Relaxed crystal structures

NpHfN2 (R-3m), relaxed in r2SCAN:
{"group": "R-3m", "cell": {"a": 3.3, "c": 16.805}, "sites": [["Np", "3a", 0, 0, 0], ["Hf", "3b", 0, 0, 0.5], ["N", "6c", 0, 0, 0.2391]]}

TaN (P63/mmc), relaxed in r2SCAN:
{"group": "P6_3/mmc", "cell": {"a": 2.957, "c": 11.242}, "sites": [["Ta", "2a", 0, 0, 0], ["Ta", "2d", "1/3", "2/3", 0.75], ["N", "4f", "1/3", "2/3", 0.1293]]}

Be2HfN2 (P63/mmc), relaxed in r2SCAN:
{"group": "P6_3/mmc", "cell": {"a": 2.992, "c": 10.888}, "sites": [["Hf", "2b", 0, 0, 0.25], ["Be", "4f", "1/3", "2/3", 0.9367], ["N", "4f", "1/3", "2/3", 0.0999]]}

HfTi4N5 (R-3m), relaxed in r2SCAN:
{"group": "R-3m", "cell": {"a": 3.045, "c": 37.092}, "sites": [["Hf", "3a", 0, 0, 0], ["Ti", "6c", 0, 0, 0.1995], ["Ti", "6c", 0, 0, 0.4027], ["N", "6c", 0, 0, 0.1016], ["N", "6c", 0, 0, 0.2974], ["N", "3b", 0, 0, 0.5]]}

HfReN (P4/nmm), relaxed in r2SCAN:
{"group": "P4/nmm", "origin": 2, "cell": {"a": 3.114, "c": 7.853}, "sites": [["Hf", "2c", 0.25, 0.25, 0.6609], ["Re", "2c", 0.25, 0.25, 0.0941], ["N", "2c", 0.25, 0.25, 0.3698]]}

HfWN (P4/nmm), relaxed in r2SCAN:
{"group": "P4/nmm", "origin": 2, "cell": {"a": 3.194, "c": 7.777}, "sites": [["Hf", "2c", 0.25, 0.25, 0.6602], ["W", "2c", 0.25, 0.25, 0.0865], ["N", "2c", 0.25, 0.25, 0.3695]]}

HfTcN (P4/nmm), relaxed in r2SCAN:
{"group": "P4/nmm", "origin": 2, "cell": {"a": 3.119, "c": 7.785}, "sites": [["Hf", "2c", 0.25, 0.25, 0.6622], ["Tc", "2c", 0.25, 0.25, 0.0911], ["N", "2c", 0.25, 0.25, 0.369]]}

HfRe2N (I4/mmm), relaxed in r2SCAN:
{"group": "I4/mmm", "cell": {"a": 3.082, "c": 11.356}, "sites": [["Hf", "2a", 0, 0, 0], ["N", "2b", 0, 0, 0.5], ["Re", "4e", 0, 0, 0.3131]]}

Hf2Re3N2 (I4/mmm), relaxed in r2SCAN:
{"group": "I4/mmm", "cell": {"a": 3.108, "c": 18.855}, "sites": [["Re", "2a", 0, 0, 0], ["Re", "4e", 0, 0, 0.4186], ["Hf", "4e", 0, 0, 0.1824], ["N", "4e", 0, 0, 0.3036]]}

HfW2N (I4/mmm), relaxed in r2SCAN:
{"group": "I4/mmm", "cell": {"a": 3.18, "c": 32.874}, "sites": [["Hf", "2a", 0, 0, 0], ["N", "2b", 0, 0, 0.5], ["N", "4e", 0, 0, 0.0656], ["Hf", "4e", 0, 0, 0.4261], ["W", "4e", 0, 0, 0.1319], ["W", "4e", 0, 0, 0.323], ["W", "4e", 0, 0, 0.2266]]}

HfW2N (P4/nmm), relaxed in r2SCAN:
{"group": "P4/nmm", "origin": 2, "cell": {"a": 3.185, "c": 10.954}, "sites": [["Hf", "2c", 0.25, 0.25, 0.615], ["W", "2c", 0.25, 0.25, 0.9236], ["W", "2c", 0.25, 0.25, 0.2067], ["N", "2c", 0.25, 0.25, 0.4078]]}
